Relaxed surfaces of Ca4Ba3Cl2H12 (P-6)

Miller indices refer to the conventional cell with roughly a = 9.9 Å, c = 3.9 Å. A slab's termination, or an adsorbate's site, needn't be the most stable one. Unless it was free, the lattice is the bulk crystal's, which may come from another functional.

A (10-10) slab (6 Ba, 8 Ca, 4 Cl and 24 H atoms), relaxed in r2SCAN with the first 19 atoms held:
42
Lattice="3.8588 0 0 0 9.9823 0 0 0 31.9532" pbc="T T F"
H 1.929 9.107 12.426
Ca 1.929 1.544 12.823
H 0 2.992 12.945
H 0 6.995 12.937
H 1.929 5.124 13.53
Ca 1.929 7.613 14.252
Cl 0 0 14.667
H 1.929 2.378 15.029
Ba 0 4.051 15.234
H 0 6.714 15.408
H 1.929 8.479 16.545
Ca 1.929 0.825 16.926
H 0 2.276 17.126
Cl 1.929 4.991 17.548
Ba 0 7.465 17.891
H 0 9.978 18.119
H 1.929 1.444 19.443
Ba 0 3.457 19.52
H 1.929 8.405 19.673
H 1.929 3.657 7.979
H 0 6.969 8.484
Ca 1.929 5.736 8.754
Cl 1.929 9.95 8.777
Ba 0 2.358 9.183
H 0 4.842 9.685
Ba 0 8.497 10.794
H 1.929 6.428 10.926
H 1.929 3.36 10.989
H 0 1.02 11.461
Ca 0 4.972 11.883
H 0 6.012 20.139
Ca 0 9.959 20.404
H 1.929 4.054 21.002
H 0 1.945 21.567
Ca 1.929 6.477 21.571
H 0 8.048 21.693
H 1.929 0.169 22.281
Ca 1.929 2.619 22.814
Cl 0 4.861 23.174
H 1.929 7.653 23.61
Ba 0 9.135 23.908
H 0 1.728 24.134

A (11-20) slab (9 Ba, 12 Ca, 6 Cl and 36 H atoms), relaxed in r2SCAN with the first 27 atoms held:
63
Lattice="3.8588 0 0 0 17.2898 0 0 0 30.9063" pbc="T T F"
Ca 1.929 13.786 12.199
H 1.929 1.745 12.891
Ca 0 0 13.024
Cl 1.929 5.763 13.024
Cl 0 11.527 13.024
H 0 14.979 13.029
H 1.929 9.286 13.899
Ba 0 3.449 13.965
H 1.929 13.405 14.527
Ba 0 7.735 14.558
H 1.929 16.533 14.601
H 0 1.16 15.023
Ca 1.929 11.111 15.393
Ba 0 14.751 15.541
H 1.929 3.244 15.637
H 0 5.341 15.739
H 0 9.796 16.011
H 0 12.268 16.292
Ca 1.929 1.038 16.471
H 1.929 7.658 16.571
H 0 16.97 17.023
Ca 1.929 5.141 17.19
H 1.929 10.389 17.882
Cl 0 2.882 18.015
H 0 6.334 18.02
Ca 0 8.645 18.015
Cl 1.929 14.408 18.015
Cl 1.929 14.473 7.793
H 1.929 10.305 7.936
H 0 6.803 8.002
Ca 0 8.824 8.424
Ba 0 12.288 8.917
H 1.929 0.746 9.037
Ba 0 16.389 9.419
H 1.929 8.114 9.735
H 1.929 4.378 9.755
H 0 10.11 10.189
Ba 0 5.907 10.351
H 1.929 12.042 10.584
Ca 1.929 2.33 10.651
H 0 14.057 10.719
H 0 1.046 11.043
H 0 3.494 11.37
Ca 1.929 9.732 11.535
H 1.929 16.3 11.496
H 0 8.312 11.973
Ba 0 12.061 18.813
H 1.929 0.643 18.902
H 1.929 4.886 19.515
H 1.929 7.881 19.626
Ba 0 16.395 19.745
H 0 9.792 19.944
Ca 1.929 2.551 20.292
H 1.929 11.733 20.41
Ba 0 6.12 20.585
H 0 13.797 20.73
H 0 1.347 20.845
H 0 3.756 21.256
Ca 1.929 9.631 21.309
H 1.929 15.573 21.463
Ca 1.929 13.412 21.847
H 0 8.36 22.019
Cl 0 11.598 22.857

A (21-30) slab (12 Ba, 16 Ca, 8 Cl and 48 H atoms), relaxed in r2SCAN with the first 38 atoms held:
84
Lattice="3.8588 0 0 0 26.4106 0 0 0 30.1226" pbc="T T F"
Ca 1.929 0.368 12.135
H 0 4.732 12.229
H 0 25.341 12.42
H 1.929 12.879 12.563
Cl 1.929 22.638 12.91
Ca 1.929 10.464 12.979
H 1.929 15.937 13.227
H 0 9.055 13.338
Ba 0 20.188 13.396
H 1.929 6.849 13.483
Ca 1.929 4.261 13.616
Ba 0 14.009 13.813
Cl 0 1.886 13.999
H 0 17.739 14.003
H 0 11.429 14.081
H 1.929 25.931 14.435
H 0 5.275 14.656
Ba 0 24.284 14.789
H 1.929 19.67 15
Ca 0 7.546 15.088
H 1.929 9.284 15.287
Ca 1.929 17.346 15.402
H 0 21.71 15.496
H 0 15.909 15.688
H 1.929 3.447 15.83
Ca 1.929 1.031 16.247
Cl 1.929 13.205 16.177
H 1.929 6.504 16.494
H 0 26.034 16.606
Ba 0 10.755 16.664
H 1.929 23.828 16.751
Ca 1.929 21.239 16.883
Ba 0 4.577 17.08
H 0 1.997 17.349
H 0 8.307 17.271
Cl 0 18.865 17.267
H 1.929 16.499 17.702
H 0 22.254 17.924
H 1.929 18.149 8.03
H 0 24.512 8.156
Ba 0 16.483 8.31
H 1.929 1.534 8.712
Ca 0 0.035 8.922
H 0 14.022 8.854
Cl 1.929 5.717 9.43
H 1.929 21.745 9.413
Ca 1.929 19.554 9.926
Ba 0 3.385 10.108
H 1.929 16.231 10.096
H 0 18.216 10.066
H 1.929 25.45 10.101
Ba 0 23.196 10.288
Ca 1.929 13.523 10.402
Cl 0 11.468 10.781
H 0 20.583 10.826
H 0 0.959 10.889
H 0 14.729 11.332
Ba 0 7.358 11.425
H 1.929 8.879 11.406
H 1.929 2.782 11.667
Ca 0 16.902 11.918
H 1.929 18.6 12.064
H 1.929 10.121 18.159
Ca 0 24.51 18.244
Ba 0 14.791 18.267
Ca 1.929 7.815 18.535
H 1.929 26.211 18.644
H 0 12.129 18.832
H 0 6.569 18.898
H 1.929 20.536 19.109
Ca 1.929 18.069 19.43
Cl 1.929 3.766 19.505
H 0 16.818 19.747
H 1.929 23.379 19.666
H 1.929 13.736 19.817
Ba 0 1.455 19.947
Ca 1.929 11.504 19.884
H 0 25.279 20.331
Ba 0 21.524 20.369
Cl 0 9.619 20.58
H 0 19.099 20.61
Ca 1.929 24.806 21.43
H 1.929 0.587 21.529
H 0 23.577 22.186

A (10-11) slab (9 Ba, 12 Ca, 6 Cl and 36 H atoms), relaxed in r2SCAN with the first 23 atoms held:
63
Lattice="9.9823 0 0 4.9911 9.467 0 0 0 27.2578" pbc="T T F"
Cl 4.991 4.991 11.538
Cl 9.982 8.409 12.126
H 8.538 3.261 12.31
H 11.56 3.051 12.404
H 13.251 7.731 12.428
Ba 5.932 7.89 12.357
H 5.866 1.774 12.974
Ca 3.447 1.412 13.136
H 7.706 6.163 13.128
H 9.849 0.766 13.424
Ba 12.499 5.464 13.44
H 9.987 5.256 13.533
Ca 7.36 0.107 13.718
H 7.604 8.864 14.035
Ba 6.525 3.977 14.104
H 3.999 3.438 14.344
Ca 9.982 3.146 14.475
H 11.485 7.48 14.653
Ca 9.157 7.132 14.808
H 1.999 2.087 14.947
H 7.978 2.094 14.944
Cl 4.991 6.564 15.062
Cl 4.991 0.514 15.649
H 7.498 8.678 7.953
Ba 6.124 6.771 8.577
Cl 10.219 6.571 8.794
H 3.528 6.412 8.913
H 5.924 0.246 9.357
H 1.752 1.643 9.406
Ba 2.301 4.115 9.579
H 7.381 4.795 9.629
Ca 3.476 0.005 9.737
H 9.841 3.55 10.145
H 4.832 8.673 10.087
Ca 12.292 7.972 10.237
Ba 6.578 2.476 10.462
H 7.594 7.394 10.495
H 4.045 2.055 10.76
Ca 10.173 1.559 11.095
Ca 9.089 5.542 11.129
H 11.536 5.844 11.223
H 7.976 0.597 11.404
H 2.121 0.468 11.62
H 8.385 4.899 15.885
Ba 0.979 0.036 16.048
H 13.291 9.353 15.991
H 11.517 4.558 16.107
Ca 3.465 2.969 16.492
H 5.8 3.311 16.684
H 7.704 7.639 16.651
H 9.784 2.466 16.78
H 10.126 6.849 16.924
Ca 7.442 1.712 17.094
Ba 12.592 7.181 17.085
Ca 9.742 4.662 17.627
H 2.909 1.063 17.774
H 3.754 4.85 17.841
Ba 6.368 5.581 17.896
Ca 9.17 8.592 18.037
H 11.347 9.304 18.303
H 7.953 3.558 18.403
Cl 5.036 8.201 18.75
H 8.787 6.395 18.946

A (0001) slab (18 Ba, 24 Ca, 12 Cl and 72 H atoms), relaxed in r2SCAN with the first 62 atoms held:
126
Lattice="9.9823 0 0 0 17.2898 0 0 0 27.3764" pbc="T T F"
H 1.577 0.757 11.759
H 8.538 0.987 11.759
Cl 4.991 2.882 11.759
Ca 9.157 3.504 11.759
H 1.503 3.885 11.759
H 7.604 5.401 11.759
Ca 2.369 6.178 11.759
H 4.858 6.9 11.759
Ca 8.438 7.607 11.759
H 0.875 8.004 11.759
H 6.568 9.402 11.759
H 3.547 9.632 11.759
Cl 0 11.527 11.759
Ca 4.166 12.149 11.759
H 6.494 12.53 11.759
H 2.613 14.046 11.759
Ca 7.36 14.823 11.759
H 9.849 15.545 11.759
Ca 3.447 16.252 11.759
H 5.866 16.649 11.759
Ca 0 0 13.688
H 3.999 0.32 13.688
Ba 6.525 0.91 13.688
H 0.005 2.311 13.688
Ba 2.517 2.539 13.688
H 7.706 3.304 13.688
H 3.268 5.022 13.688
Ba 5.932 5.196 13.688
Cl 0 5.763 13.688
H 2.987 7.493 13.688
H 6.99 7.485 13.688
Ca 4.991 8.645 13.688
H 8.99 8.964 13.688
Ba 1.534 9.555 13.688
H 4.996 10.956 13.688
Ba 7.508 11.184 13.688
H 2.715 11.949 13.688
H 8.259 13.667 13.688
Ba 0.94 13.841 13.688
Cl 4.991 14.408 13.688
H 1.999 16.13 13.688
H 7.978 16.138 13.688
H 1.577 0.757 15.618
H 8.538 0.987 15.618
Cl 4.991 2.882 15.618
Ca 9.157 3.504 15.618
H 1.503 3.885 15.618
H 7.604 5.401 15.618
Ca 2.369 6.178 15.618
H 4.858 6.9 15.618
Ca 8.438 7.607 15.618
H 0.875 8.004 15.618
H 6.568 9.402 15.618
H 3.547 9.632 15.618
Cl 0 11.527 15.618
Ca 4.166 12.149 15.618
H 6.494 12.53 15.618
H 2.613 14.046 15.618
Ca 7.36 14.823 15.618
H 9.849 15.545 15.618
Ca 3.447 16.252 15.618
H 5.866 16.649 15.618
H 3.103 13.953 7.619
H 6.033 16.442 7.64
Cl 0.073 11.533 7.708
H 6.409 12.923 7.709
Ca 4.393 11.745 8.143
Ca 3.869 15.973 8.075
H 5.914 10.051 8.171
Ca 7.524 14.794 8.215
H 9.688 15.683 8.242
H 3.503 9.755 8.3
H 4.01 0.869 8.867
H 9.804 1.848 9.514
Ba 2.208 2.895 9.609
Ba 1.416 9.365 9.617
Ba 7.624 11.123 9.641
Ba 1.092 13.682 9.564
Ba 6.597 1.052 9.718
H 2.23 16.182 9.691
Ba 5.947 5.334 9.803
Cl 0.168 5.458 9.819
H 3.171 7.489 9.913
H 6.785 7.573 9.928
H 2.811 11.875 9.856
H 8.371 13.724 9.926
H 7.858 16.237 9.941
H 7.499 3.329 10.037
Ca 4.946 8.899 10.011
Cl 5.068 14.538 9.968
H 3.482 4.891 10.072
H 5.14 11.156 10.093
H 8.971 9.041 10.156
Ca 0.006 17.047 10.157
H 3.979 0.396 17.22
Ca 4.997 8.402 17.219
H 0.149 2.511 17.283
H 2.508 11.974 17.339
H 8.473 13.536 17.304
Ca 9.937 0.254 17.365
Cl 0.077 5.893 17.408
H 2.867 7.592 17.435
H 1.794 16.218 17.448
H 7.802 3.231 17.52
H 3.379 5.079 17.451
H 8.162 16.134 17.463
Ba 0.955 13.979 17.573
Cl 5.159 14.103 17.557
Ba 2.633 2.478 17.735
H 7.221 7.537 17.685
Ba 1.606 9.696 17.658
Ba 6.407 0.72 17.76
Ba 6.083 5.037 17.813
Ba 7.199 11.54 17.767
H 4.813 10.493 17.863
H 9.002 9.514 18.51
H 8.494 1.111 19.077
H 4.697 7.038 19.134
H 0.923 1.406 19.205
Ca 9.384 3.1 19.233
Ca 2.533 6.15 19.161
Ca 8.86 7.329 19.302
Cl 5.065 2.888 19.668
H 1.418 4.278 19.668
H 1.042 7.797 19.737
H 8.094 5.308 19.757
